Relaxed surfaces of Li2MgSiSe4 (I-4)

Miller indices refer to the conventional cell with roughly a = 5.9 Å, c = 10.9 Å. A slab's termination, or an adsorbate's site, needn't be the most stable one. Unless it was free, the lattice is the bulk crystal's, which may come from another functional.

A (101) slab (6 Li, 3 Mg, 12 Se and 3 Si atoms), relaxed in r2SCAN with the first 10 atoms held:
24
Lattice="5.9072 0 0 -2.9536 6.2004 0 0 0 29.106" pbc="T T F"
Li 0 5.783 11.558
Se -1.643 3.885 12.354
Mg 0 1.979 12.857
Se 1.604 6.135 13.617
Si 2.954 4.376 14.155
Se 1.643 2.599 14.727
Li 2.954 0.572 15.454
Se -1.604 4.886 15.922
Li 0 2.969 16.752
Se 4.264 1.071 17.548
Se 1.214 0.513 7.131
Mg -0.264 4.957 8.094
Se 4.545 2.708 8.377
Si 0.016 1.004 8.936
Se 1.664 5.418 9.646
Li 2.925 3.305 10.158
Se 1.355 1.465 10.787
Mg 2.899 5.296 17.928
Se 1.583 3.282 18.865
Si 2.958 1.516 19.363
Se -1.31 5.871 19.828
Li -0.36 3.623 20.313
Li 5.699 0.343 21.219
Se 3.972 2.007 21.324

A (110) slab (12 Li, 6 Mg, 24 Se and 6 Si atoms), relaxed in r2SCAN:
48
Lattice="8.3541 0 0 0 10.9034 0 0 0 26.8512" pbc="T T F"
Se 6.079 1.781 7.121
Se 1.843 7.106 7.184
Li 8.306 1.05 7.986
Li 4.406 0.761 8.545
Mg 2.034 5.156 8.702
Si 6.28 2.94 9.003
Se 4.7 4.625 8.999
Si 1.999 8.279 9.064
Se 0.131 9.654 9.153
Se 0.128 3.504 9.294
Se 3.925 9.431 9.283
Li 6.227 8.293 9.386
Se 6.026 1.548 10.895
Se 1.948 6.782 10.905
Mg 8.225 0.138 11.313
Li 8.261 5.232 11.26
Mg 4.202 5.519 11.347
Li 4.06 10.808 11.396
Se 6.322 6.908 11.537
Se 2.074 1.421 11.559
Li 6.233 2.704 13.345
Si 2.038 2.699 13.4
Se 3.935 3.999 13.403
Se 4.419 9.451 13.448
Se 8.173 9.488 13.394
Se 0.181 4.037 13.457
Li 2.121 8.156 13.506
Si 6.316 8.151 13.451
Se 2.032 1.456 15.314
Se 6.281 6.873 15.292
Mg 4.152 0.067 15.504
Li 4.294 5.357 15.455
Mg 0.13 5.59 15.538
Li 0.093 10.684 15.591
Se 6.406 1.331 15.946
Se 2.328 7 15.956
Li 2.127 2.841 17.465
Se 4.429 3.98 17.568
Se 8.226 8.956 17.557
Se 8.223 4.203 17.698
Si 6.355 2.828 17.787
Si 2.074 8.391 17.849
Se 3.654 10.077 17.852
Mg 6.32 10.608 18.149
Li 3.948 6.212 18.306
Li 0.048 6.501 18.865
Se 6.512 1.654 19.667
Se 2.275 7.232 19.73

A (101) slab (12 Li, 6 Mg, 24 Se and 6 Si atoms), relaxed in r2SCAN with the first 22 atoms held:
48
Lattice="6.868 0 0 -1.7871 10.6661 0 0 0 29.9019" pbc="T T F"
Se 3.314 3.47 11.524
Se -1.014 8.803 11.524
Li 0.894 2.846 12.354
Li 3.434 8.179 12.354
Se -0.114 5.146 13.15
Se 2.427 10.479 13.15
Mg 4.328 4.482 13.652
Mg 0 9.815 13.652
Se 0.521 1.247 14.413
Se 3.061 6.58 14.413
Si 5.221 0.785 14.951
Si 0.894 6.118 14.951
Se 4.18 2.732 15.523
Se -0.147 8.065 15.523
Li 1.787 2.42 16.249
Li 4.328 7.753 16.249
Se 0.773 4.68 16.718
Se 3.314 10.013 16.718
Li 5.221 4.056 17.548
Li 0.894 9.389 17.548
Se 1.674 1.023 18.344
Se 4.214 6.356 18.344
Se 5.147 9.378 7.808
Se 2.83 3.96 7.859
Li 4.318 1.995 8.423
Mg 3.008 8.729 8.884
Mg 0.732 3.625 9.176
Se 5.825 5.429 9.181
Se 1.374 10.636 9.282
Si 3.707 4.885 9.748
Si -0.847 10.18 9.703
Se -0.172 1.523 10.198
Se 2.496 6.756 10.301
Li 0.062 6.573 11.137
Li 4.363 1.204 11.225
Mg 6.115 0.46 18.858
Mg 1.839 5.656 18.995
Se 0.519 7.801 19.484
Se 4.805 2.516 19.575
Si 2.643 1.995 20.21
Si 5.245 7.289 20.195
Se 4.133 9.291 20.596
Se 1.594 3.903 20.808
Li 5.96 4.01 21.243
Li 1.734 9.121 21.196
Se 2.751 0.682 22.034
Se 5.175 6.194 22.07
Li -1.221 10.325 22.19

A (112) slab (8 Li, 4 Mg, 16 Se and 4 Si atoms), relaxed in r2SCAN with the first 12 atoms held:
32
Lattice="6.868 0 0 0 8.3541 0 0 0 27.3512" pbc="T T F"
Li 1.787 0 11.282
Li 5.221 2.089 11.282
Mg 1.787 4.177 11.282
Si 5.221 6.266 11.282
Se 5.101 6.238 13.56
Se 1.674 0.207 13.791
Se 1.64 3.97 13.835
Se 4.849 2.116 13.889
Mg 6.115 0 14.598
Si 2.681 2.089 14.598
Li 6.115 4.177 14.598
Li 2.681 6.266 14.598
Se 0.1 3.954 7.027
Se 0.155 0.193 7.058
Se 3.205 2.148 7.167
Si 1.049 2.134 7.93
Li 4.684 3.965 7.97
Li 0.643 6.198 8.07
Mg 4.817 0.528 8.155
Se 0.8 2.059 10.239
Se 4.204 4.417 10.416
Se 4.166 8.13 10.486
Se 0.526 6.303 10.62
Se 2.594 2.07 16.904
Se 6.04 4.375 17.107
Se 2.255 6.386 17.109
Se 5.942 8.153 17.132
Mg 3.583 4.343 17.482
Li 0.138 2.065 17.607
Li 3.606 8.264 17.93
Si 0.126 6.292 18.102
Se 0.08 6.306 20.22

A (211) slab (10 Li, 5 Mg, 20 Se and 5 Si atoms), relaxed in r2SCAN with the first 14 atoms held:
40
Lattice="6.868 0 0 -0.7534 10.7885 0 0 0 26.8156" pbc="T T F"
Se 1.934 2.223 11.115
Si 2.681 8.363 11.653
Se 0.513 9.005 11.953
Mg 1.787 4.497 12.295
Se 6.228 5.16 12.798
Li 0.894 0.631 12.937
Se 5.341 1.599 13.313
Li 6.115 7.554 13.579
Se 3.721 8.337 13.683
Si 5.221 3.688 14.221
Se 3.053 4.331 14.521
Mg 3.574 10.611 14.863
Se 1.901 0.486 15.366
Li 2.681 6.745 15.504
Se 2.089 3.76 7.703
Se 1.251 0.188 8.048
Li 3.752 0.511 8.361
Se 5.812 6.831 8.533
Mg 4.326 4.776 8.697
Li 1.092 5.814 8.682
Si 0.993 2.228 9.018
Se 5.566 2.55 9
Mg -0.621 9.164 9.561
Se 3.813 9.835 10.32
Se 2.707 6.264 10.674
Li 5.278 6.546 10.958
Li 4.406 1.548 11.056
Se 0.285 7.732 15.853
Se 6.336 3.725 16.201
Li 1.89 2.79 16.27
Si 0.187 9.811 16.897
Se 4.808 10.404 17.071
Mg 6.21 5.997 17.457
Li 5.262 2.067 17.793
Se 3.736 6.585 17.949
Li 3.224 9.024 18.529
Se 2.958 2.838 18.659
Si 2.456 4.935 18.75
Se 0.988 9.898 18.918
Se 0.572 5.517 19.652
